Relaxed surfaces of TeCuLi (F-43m)

Miller indices refer to the conventional cell with roughly a = 6.2 Å. A slab's termination, or an adsorbate's site, needn't be the most stable one. Unless it was free, the lattice is the bulk crystal's, which may come from another functional.

A (111) slab (4 Cu, 4 Li and 4 Te atoms), relaxed in r2SCAN+rVV10 with the first 6 atoms held:
12
Lattice="4.3708 0 0 -2.1854 3.7852 0 0 0 26.7505" pbc="T T F"
Cu 0 0 10.699
Te 0 2.523 11.591
Li 2.185 1.262 12.483
Cu 0 2.523 14.267
Te 2.185 1.262 15.16
Li 0 0 16.052
Te 0 0 7.932
Cu 2.185 1.262 7.951
Li 0 2.523 8.966
Cu 2.185 1.262 17.801
Te 0 0 18.75
Li 0 2.523 19.449

A (110) slab (7 Cu, 7 Li and 7 Te atoms), relaxed in r2SCAN+rVV10:
21
Lattice="4.3708 0 0 0 6.1812 0 0 0 27.3723" pbc="T T F"
Te 0 0.06 6.999
Li 2.185 4.623 7.066
Cu 2.185 1.128 7.771
Cu 0 4.762 9.199
Li 0 1.574 9.293
Te 2.185 3.161 9.325
Te 0 0.027 11.49
Cu 2.185 1.574 11.507
Li 2.185 4.681 11.528
Li 0 1.568 13.686
Te 2.185 3.116 13.686
Cu 0 4.674 13.686
Li 2.185 4.681 15.845
Te 0 0.027 15.882
Cu 2.185 1.574 15.866
Te 2.185 3.161 18.047
Li 0 1.574 18.079
Cu 0 4.762 18.173
Cu 2.185 1.128 19.601
Li 2.185 4.623 20.306
Te 0 0.06 20.373

A (331) slab (10 Cu, 10 Li and 10 Te atoms), relaxed in r2SCAN+rVV10 with the first 12 atoms held:
30
Lattice="4.3708 0 0 2.1854 9.5259 0 0 0 27.7316" pbc="T T F"
Cu 2.185 2.507 11.384
Te 4.371 1.003 11.739
Li 4.371 9.024 12.093
Cu 4.371 6.016 12.802
Te 2.185 4.512 13.157
Li 4.371 3.008 13.511
Cu 0 0 14.22
Te 4.371 8.022 14.575
Li 2.185 6.518 14.929
Cu 2.185 3.51 15.638
Te 4.371 2.005 15.993
Li 2.185 0.501 16.347
Te 2.186 9.484 7.359
Li 4.371 7.931 7.76
Cu 2.186 1.167 7.866
Te 2.186 3.53 8.821
Li 4.372 1.931 9.246
Cu 4.372 4.71 9.302
Cu 2.186 8.594 9.839
Te 4.371 7.048 10.313
Li 2.186 5.542 10.712
Cu 4.371 7.059 17.059
Te 2.185 5.546 17.398
Li 4.37 3.993 17.78
Cu 4.371 1.121 18.551
Te 4.371 9.033 18.847
Li 2.185 7.561 19.191
Cu 2.185 3.959 19.387
Te 4.37 3.084 20.367
Li 2.185 1.515 20.56

A (311) slab (16 Cu, 16 Li and 16 Te atoms), relaxed in r2SCAN+rVV10 with the first 20 atoms held:
48
Lattice="7.5704 0 0 2.5235 8.3694 0 0 0 28.2377" pbc="T T F"
Te 0 0 11.323
Te 1.262 4.185 11.323
Cu 5.047 0.761 11.789
Cu 6.309 4.946 11.789
Li 7.57 2.283 12.721
Li 8.832 6.467 12.721
Te 5.047 3.043 13.187
Te 6.309 7.228 13.187
Cu 2.523 3.804 13.653
Cu 3.785 7.989 13.653
Li 3.785 1.141 14.585
Li 5.047 5.326 14.585
Te 1.262 1.902 15.051
Te 2.523 6.087 15.051
Cu 6.309 2.663 15.517
Cu 7.57 6.848 15.517
Li 0 0 16.448
Li 1.262 4.185 16.448
Te 5.047 0.761 16.914
Te 6.309 4.946 16.914
Te 7.681 2.25 7.528
Te 8.939 6.436 7.526
Li 2.45 3.829 7.948
Li 3.711 8.009 7.946
Cu 5.489 2.909 8.647
Cu 6.749 7.097 8.647
Li 6.31 0.38 8.908
Li 7.572 4.565 8.909
Te 3.74 1.156 9.387
Te 4.998 5.341 9.372
Cu 1.164 1.933 9.876
Cu 2.422 6.117 9.875
Li 3.799 3.428 10.905
Li 5.057 7.598 10.904
Cu 2.523 1.545 17.387
Cu 3.784 5.724 17.555
Li 7.12 2.475 18.13
Li 8.384 6.515 18.145
Te 2.405 3.818 18.842
Te 3.764 8.069 18.825
Cu 4.988 4.028 19.092
Cu 5.744 6.417 19.099
Cu 6.171 0.399 19.371
Cu 7.405 4.615 19.93
Li 2.488 6.137 20.45
Li 1.237 1.922 20.531
Te 6.177 2.566 20.79
Te 7.508 6.991 20.824
